Cubic Nb15Sn from first principles

This crystal was built from Nb15In (Pm-3m; itself a constructed crystal) by replacing In by Sn.

How was it computed?
Structure relaxed by r2SCAN in the program VASP. Relaxed separately: PBEsol (VASP) and the machine-learned potential MACE-MPA-0.

Computing times, on virtual CPUs of a shared Intel Xeon server
Method | k-points | One run
r2SCAN (VASP) | 5×5×5 | not given
r2SCAN (GPAW) | 5×5×5 | 29 min on 8 CPUs
PBEsol (VASP) | 5×5×5 | not given
SCAN (VASP) | 5×5×5 | not given
OFR2 (VASP) | 5×5×5 | not given
MACE-MPA-0 | n/a | under 1 s on 1 CPU
One run is the wall time to compute the 16-atom cell from scratch, at fixed geometry with those k-points, plus any analysis of its bands, orbitals and charges, which differs between methods.

The density of states is a broadened average over interpolated bands, and can be 20% or more from the value at the Fermi level itself. The k-mesh alone can make changes of about 3% in the density of states, so its trend here is hardly resolved.

What does the calculation predict?
Formation energy (eV/atom): r2SCAN gives −0.042, PBEsol gives −0.037, MACE-MPA-0 gives −0.037
Volume per atom (Å³): r2SCAN gives 18.20, PBEsol gives 17.68, MACE-MPA-0 gives 18.36
Bulk modulus (GPa): MACE-MPA-0 gives 172
Density of states within 0.4 eV of E_F (states/eV per atom): r2SCAN gives 1.10, PBEsol gives 1.13

It has no band gap in r2SCAN, and the states at the Fermi level are mainly Nb d.

What is known of its stability?
At 0 K, MACE-MPA-0 finds no imaginary vibration at the zone centre.

Where are the atoms?
data_Nb15Sn
_symmetry_space_group_name_H-M 'Pm-3m'
_symmetry_Int_Tables_number 221
_cell_length_a 6.629
_cell_length_b 6.629
_cell_length_c 6.629
_cell_angle_alpha 90
_cell_angle_beta 90
_cell_angle_gamma 90
loop_
_atom_site_label
_atom_site_fract_x
_atom_site_fract_y
_atom_site_fract_z
Nb1 0 0 0
Nb2 0 0.5 0.5
Nb3 0 0 0.5
Nb4 0.2445 0.2445 0.2445
Sn1 0.5 0.5 0.5